Relaxed surfaces of Th4Si3S (Cmmm)

Miller indices refer to the conventional cell with roughly a = 8.5 Å, b = 12.0 Å, c = 4.2 Å. A slab's termination, or an adsorbate's site, needn't be the most stable one. Unless it was free, the lattice is the bulk crystal's, which may come from another functional.

A (201) slab with H added as an adsorbate (HS3Si9Th12), relaxed in RPBE with the first 16 atoms held:
25
Lattice="8.4885 0 0 0.0166 8.4885 0 0 0 21.6739" pbc="T T F"
Si 5.329 1.055 6.494
Si 1.066 5.327 6.494
Si 5.336 5.326 6.489
S 1.069 1.066 6.571
Th 3.216 3.21 6.72
Th 7.431 3.201 6.709
Th 3.216 7.425 6.709
Th 7.437 7.423 6.781
Th 1.067 1.065 9.613
Th 5.288 1.066 9.587
Si 3.182 3.176 9.587
Si 7.427 3.176 9.587
Th 1.077 5.286 9.587
Th 5.298 5.287 9.561
Si 3.191 7.42 9.587
S 7.435 7.42 9.587
Th 7.408 7.38 12.39
Th 3.138 3.131 12.458
Th 7.393 3.203 12.465
Th 3.158 7.436 12.47
S 5.238 5.292 12.595
Si 0.925 1.038 12.691
Si 5.31 1.028 12.682
Si 1.036 5.302 12.686
H 2.419 1.033 13.421

A (201) slab with O added as an adsorbate (OS3Si9Th12), relaxed in RPBE with the first 16 atoms held:
25
Lattice="8.4885 0 0 0.0166 8.4885 0 0 0 21.6739" pbc="T T F"
Si 5.329 1.055 6.494
Si 1.066 5.327 6.494
Si 5.336 5.326 6.489
S 1.069 1.066 6.571
Th 3.216 3.21 6.72
Th 7.431 3.201 6.709
Th 3.216 7.425 6.709
Th 7.437 7.423 6.781
Th 1.067 1.065 9.613
Th 5.288 1.066 9.587
Si 3.182 3.176 9.587
Si 7.427 3.176 9.587
Th 1.077 5.286 9.587
Th 5.298 5.287 9.561
Si 3.191 7.42 9.587
S 7.435 7.42 9.587
Th 7.394 7.48 12.385
Th 7.373 3.08 12.461
Th 3.104 3.254 12.52
S 5.428 5.292 12.518
Th 3.118 7.299 12.528
Si 1.041 1.027 12.692
Si 5.206 1.022 12.666
Si 0.872 5.294 12.72
O 2.475 5.276 13.549

A (010) slab with H added as an adsorbate (HS4Si12Th16), relaxed in RPBE with the first 16 atoms held:
33
Lattice="-8.525 0 0 -4.2625 -8.4685 0 0 0 24.6251" pbc="T T F"
Si -6.394 0 6.427
Si -2.131 0 6.427
S -6.394 -4.234 6.509
S -2.131 -4.234 6.509
Th -8.525 -6.398 6.711
Th -4.263 -6.398 6.711
Th -8.525 -2.071 6.711
Th -4.263 -2.071 6.711
Th -6.394 0 9.548
Th -2.131 0 9.548
Si -8.525 -6.351 9.558
Si -4.263 -6.351 9.558
Th -6.394 -4.234 9.569
Th -2.131 -4.234 9.569
Si -8.525 -2.117 9.558
Si -4.263 -2.117 9.558
S -10.652 -8.466 12.548
S -6.398 -8.466 12.548
Th -8.525 -6.317 12.535
Th -4.263 -6.311 12.541
Si -6.394 -4.234 12.544
Si -2.131 -4.234 12.544
Th -4.263 -2.154 12.543
Th -8.525 -2.14 12.539
Th -6.393 -4.226 15.425
Th -2.132 -4.226 15.425
Th -6.372 -0.01 15.379
Th -2.153 -0.01 15.379
Si -8.525 -6.372 15.582
Si -8.525 -2.086 15.586
Si -4.263 -2.081 15.597
Si -4.263 -6.419 15.673
H -4.263 -4.921 16.364

A (010) slab with H added as an adsorbate (HS4Si12Th16), relaxed in RPBE with the first 16 atoms held:
33
Lattice="-8.525 0 0 -4.2625 -8.4685 0 0 0 24.6251" pbc="T T F"
Si -8.525 -6.377 6.535
Si -4.263 -6.377 6.535
Si -8.525 -2.091 6.535
Si -4.263 -2.091 6.535
Th -6.394 -4.234 6.685
Th -2.131 -4.234 6.685
Th -6.394 0 6.726
Th -2.131 0 6.726
Th -8.525 -6.319 9.569
Th -4.263 -6.319 9.569
Si -6.394 -4.234 9.569
Si -2.131 -4.234 9.569
Th -8.525 -2.149 9.569
Th -4.263 -2.149 9.569
S -6.394 0 9.569
S -2.131 0 9.569
Si -8.523 -6.35 12.544
Si -4.263 -6.348 12.548
Si -8.525 -2.12 12.548
Si -4.261 -2.119 12.544
Th -6.395 -4.232 12.551
Th -2.132 -4.237 12.551
Th -6.395 0 12.58
Th -2.119 0 12.563
Th -4.268 -6.417 15.396
Th -8.572 -6.348 15.397
Th -8.53 -2.051 15.396
Th -4.31 -2.12 15.397
S -2.174 -4.253 15.607
S -6.437 -4.215 15.607
Si -6.392 0 15.689
Si -2.241 0 15.666
H -0.77 0 16.422

A (010) slab with O added as an adsorbate (OS4Si12Th16), relaxed in RPBE with the first 16 atoms held:
33
Lattice="-8.525 0 0 -4.2625 -8.4685 0 0 0 24.6251" pbc="T T F"
Si -8.525 -6.377 6.535
Si -4.263 -6.377 6.535
Si -8.525 -2.091 6.535
Si -4.263 -2.091 6.535
Th -6.394 -4.234 6.685
Th -2.131 -4.234 6.685
Th -6.394 0 6.726
Th -2.131 0 6.726
Th -8.525 -6.319 9.569
Th -4.263 -6.319 9.569
Si -6.394 -4.234 9.569
Si -2.131 -4.234 9.569
Th -8.525 -2.149 9.569
Th -4.263 -2.149 9.569
S -6.394 0 9.569
S -2.131 0 9.569
Si -8.531 -6.35 12.53
Si -4.256 -6.35 12.53
Th -2.131 -4.23 12.548
Th -10.656 -8.466 12.562
Th -6.394 -4.234 12.572
Si -8.52 -2.113 12.573
Si -4.267 -2.113 12.573
Th -2.131 -0.001 12.554
Th -8.568 -6.355 15.379
Th -4.219 -6.355 15.379
Th -8.617 -2.025 15.474
Th -4.171 -2.025 15.474
S -10.656 -4.359 15.555
S -6.394 -4.123 15.605
Si -10.656 -8.459 15.696
Si -6.394 -8.284 15.681
O -2.131 -1.441 16.485

A (010) slab with O added as an adsorbate (OS4Si12Th16), relaxed in RPBE with the first 16 atoms held:
33
Lattice="-8.525 0 0 -4.2625 -8.4685 0 0 0 24.6251" pbc="T T F"
Si -6.394 0 6.427
Si -2.131 0 6.427
S -6.394 -4.234 6.509
S -2.131 -4.234 6.509
Th -8.525 -6.398 6.711
Th -4.263 -6.398 6.711
Th -8.525 -2.071 6.711
Th -4.263 -2.071 6.711
Th -6.394 0 9.548
Th -2.131 0 9.548
Si -8.525 -6.351 9.558
Si -4.263 -6.351 9.558
Th -6.394 -4.234 9.569
Th -2.131 -4.234 9.569
Si -8.525 -2.117 9.558
Si -4.263 -2.117 9.558
Th -8.527 -6.314 12.549
Th -4.252 -6.332 12.546
Si -2.14 -4.237 12.534
Th -8.523 -2.157 12.533
Th -4.272 -2.156 12.53
S -2.14 -0.001 12.534
S -10.641 -8.467 12.587
Si -6.38 -4.244 12.576
Th -6.341 -8.413 15.362
Th -10.601 -4.316 15.42
Th -6.348 -4.144 15.511
Si -8.654 -2.109 15.474
Th -6.351 -0.131 15.486
Si -8.488 -6.408 15.609
Si -4.22 -6.376 15.607
Si -4.08 -2.118 15.683
O -5.653 -2.092 16.54
